Relaxed point defects in SbSn4Li11Hg4Te20 (I-4)

Each is one defect in a periodic cell, named by the atoms that it adds and removes. Nearby atoms may have rearranged, and its site needn't be the most stable one. Unless it was free, the lattice is the bulk crystal's, which may come from another functional.

One interstitial Cu atom (CuHg8Li22Sb2Sn8Te40), relaxed in r2SCAN+rVV10 with the lattice free:
81
Lattice="-0.0224 -0.0059 -12.5808 -14.2441 0.0067 -0.0255 -14.2732 14.33 -12.5996" pbc="T T T"
Te -16.455 13.467 -23.4
Cu -15.722 11.432 -22.005
Li -25.66 12.914 -21.904
Te -17.806 10.841 -20.65
Te -13.684 12.151 -20.61
Te -22.11 9.306 -20.511
Te -23.538 13.702 -20.537
Hg -17.048 8.644 -18.995
Sn -12.913 10.044 -18.968
Sn -18.473 12.921 -18.878
Hg -22.87 11.56 -18.79
Te -19.304 7.899 -17.278
Te -16.386 13.631 -17.282
Te -9.301 6.449 -17.24
Te -14.97 9.401 -17.221
Te -10.87 10.772 -17.232
Te -20.594 12.185 -17.243
Li -14.335 7.191 -15.806
Li -9.967 8.676 -15.781
Li -8.536 4.297 -15.693
Li -18.599 5.737 -15.724
Li -20.069 10.026 -15.702
Li -15.71 11.558 -15.711
Li -25.805 12.936 -15.714
Li -21.393 14.303 -15.735
Te -15.078 2.294 -14.37
Te -12.089 7.678 -14.361
Te -10.728 3.571 -14.257
Te -16.458 6.588 -14.264
Te -17.856 10.717 -14.271
Te -23.565 13.536 -14.288
Te -6.442 5.001 -14.202
Te -22.164 9.296 -14.208
Te -13.616 12.143 -14.036
Sn -22.87 11.416 -12.656
Sb -0.177 0.118 -12.635
Hg -9.934 1.395 -12.596
Sn -5.764 2.896 -12.612
Hg -15.805 4.41 -12.567
Sn -11.382 5.652 -12.559
Li -7.17 7.136 -12.586
Sn -17.229 8.635 -12.564
Hg -18.674 12.825 -12.551
Hg -12.78 9.576 -12.504
Te -12.228 0.66 -10.954
Te -13.548 5.033 -10.955
Te -9.318 6.451 -10.973
Te -19.292 7.87 -10.967
Li -13.528 11.892 -10.985
Te -7.825 2.192 -10.881
Te -3.676 3.517 -10.887
Te -10.724 10.756 -10.879
Te -20.852 12.118 -10.877
Te -15.104 9.335 -10.838
Li -7.134 0.021 -9.452
Li -12.877 2.873 -9.453
Li -8.618 4.367 -9.454
Li -18.54 5.765 -9.5
Li -9.987 8.546 -9.45
Li -19.933 9.98 -9.488
Li -2.829 1.414 -9.403
Li -14.274 7.144 -9.424
Te -4.977 0.655 -7.965
Te -14.978 2.174 -7.966
Te -10.686 3.483 -7.96
Te -16.402 6.38 -7.969
Te -12.145 7.911 -7.968
Te -6.444 5.031 -7.915
Li -0.049 0.032 -6.355
Hg -11.535 5.642 -6.353
Sn -15.697 4.24 -6.349
Sb -7.156 7.157 -6.293
Sn -10.057 1.411 -6.221
Hg -5.702 2.758 -6.205
Te -12.193 0.677 -4.7
Te -7.934 2.118 -4.59
Te -17.782 3.626 -4.626
Te -13.654 4.979 -4.609
Li -2.939 1.374 -3.2
Li -12.797 2.814 -3.212
Te -5.022 0.727 -1.591
